Relaxed structures: Fm-3m Al(100) on Fm-3m Ba2MgWO6(110)

6 cells of Al(100) on 1 of Ba2MgWO6(110), with [011] along [1-10]; the film is strained by +1.5% and −4.3% in the plane and +1.7% along its normal. The learned potential PET-MAD placed the film on the substrate, for up to three pairs of terminations. DFT then relaxed up to 6 Å on each side of the interface, with the rest of the substrate held and the rest of the film rigid, and the same atoms of each slab alone.

The interface (Al36Ba14Mg7O42W7), relaxed in r2SCAN+rVV10:
106
Lattice="5.7104 0 0 0 8.0757 0 0 0 44.8" pbc="T T F"
O 1.409 4.038 6.696
O 4.299 4.038 6.696
W 5.709 4.04 7.799
O 5.707 2.029 7.945
O 5.709 6.047 7.943
Ba 2.855 2.199 7.981
Ba 2.856 5.879 7.983
Mg 5.709 0.002 8.272
O 1.367 4.038 9.352
O 4.342 4.039 9.351
O 1.541 8.074 9.421
O 4.168 8.073 9.421
O 2.855 1.92 10.833
Ba 0.001 2.101 10.793
Mg 2.855 4.038 10.809
Ba 0 5.977 10.794
O 2.853 6.156 10.836
W 2.856 0.001 10.852
O 1.49 0 12.19
O 4.22 0 12.19
O 1.365 4.038 12.316
O 4.346 4.038 12.316
Mg 0 0 13.68
Ba 2.855 2.019 13.68
O 0 2.108 13.68
W 0 4.038 13.68
O 0 5.968 13.68
Ba 2.855 6.057 13.68
O 1.365 4.038 15.045
O 4.346 4.038 15.045
O 1.49 0 15.171
O 4.22 0 15.171
W 2.855 0 16.536
O 2.855 1.93 16.536
Ba 0 2.019 16.536
Mg 2.855 4.038 16.536
Ba 0 6.057 16.536
O 2.855 6.146 16.536
O 1.49 0 17.9
O 4.22 0 17.9
O 1.365 4.038 18.026
O 4.346 4.038 18.026
Mg 0 0 19.391
Ba 2.855 2.019 19.391
O 0 2.108 19.391
W 0 4.038 19.391
O 0 5.968 19.391
Ba 2.855 6.057 19.391
O 1.365 4.038 20.756
O 4.346 4.038 20.756
O 1.481 0 20.904
O 4.23 0 20.904
W 2.856 0 22.247
O 2.856 1.928 22.25
Ba 0.001 2.023 22.235
Mg 2.856 4.038 22.227
Ba 0.001 6.053 22.235
O 2.856 6.149 22.25
O 1.5 0 23.657
O 4.212 0 23.657
O 1.4 4.038 23.758
O 4.314 4.038 23.758
Ba 2.857 2.035 25.028
Ba 2.857 6.042 25.029
Mg 0.001 0.001 25.069
O 0.001 2.13 25.072
W 0.002 4.039 25.076
O 0.002 5.947 25.072
O 1.338 4.038 26.625
O 4.378 4.038 26.626
Al 1.445 0.001 27.823
Al 4.271 0.001 27.823
Al 1.439 2.696 28.021
Al 4.278 2.696 28.021
Al 1.439 5.38 28.023
Al 4.278 5.38 28.023
Al 0.004 1.334 29.964
Al 2.859 1.333 30.015
Al 0.004 4.042 29.996
Al 2.859 4.041 29.994
Al 0.004 6.751 29.964
Al 2.859 6.752 30.016
Al 1.423 0.003 32.068
Al 4.296 0.003 32.068
Al 1.431 2.694 32.052
Al 4.287 2.694 32.052
Al 1.431 5.388 32.053
Al 4.287 5.388 32.053
Al 0.004 1.349 34.071
Al 2.86 1.349 34.071
Al 0.004 4.041 34.071
Al 2.86 4.041 34.071
Al 0.004 6.733 34.071
Al 2.86 6.733 34.071
Al 1.431 0.002 36.11
Al 4.286 0.002 36.11
Al 1.431 2.693 36.11
Al 4.286 2.693 36.11
Al 1.431 5.385 36.11
Al 4.286 5.385 36.11
Al 0.004 1.348 38.16
Al 2.859 1.348 38.16
Al 0.004 4.04 38.16
Al 2.859 4.04 38.16
Al 0.004 6.732 38.16
Al 2.859 6.732 38.16

The strained slab of Fm-3m Al(100) alone (Al36), relaxed in r2SCAN+rVV10:
36
Lattice="5.7104 0 0 0 8.0757 0 0 0 24" pbc="T T F"
Al 1.437 0.009 6.899
Al 4.293 0.01 6.899
Al 1.435 2.701 6.898
Al 4.29 2.701 6.899
Al 1.437 5.393 6.899
Al 4.292 5.393 6.899
Al 0.009 1.355 8.96
Al 2.864 1.355 8.96
Al 0.009 4.047 8.96
Al 2.864 4.047 8.96
Al 0.009 6.739 8.96
Al 2.865 6.739 8.96
Al 1.438 0.01 11.018
Al 4.293 0.01 11.018
Al 1.437 2.702 11.018
Al 4.292 2.702 11.018
Al 1.437 5.394 11.018
Al 4.293 5.394 11.018
Al 0.01 1.356 13.018
Al 2.865 1.356 13.018
Al 0.01 4.048 13.018
Al 2.865 4.048 13.018
Al 0.01 6.74 13.018
Al 2.865 6.74 13.018
Al 1.437 0.009 15.057
Al 4.292 0.009 15.057
Al 1.437 2.7 15.057
Al 4.292 2.7 15.057
Al 1.437 5.392 15.057
Al 4.292 5.392 15.057
Al 0.01 1.355 17.108
Al 2.865 1.355 17.108
Al 0.01 4.047 17.108
Al 2.865 4.047 17.108
Al 0.01 6.739 17.108
Al 2.865 6.739 17.108
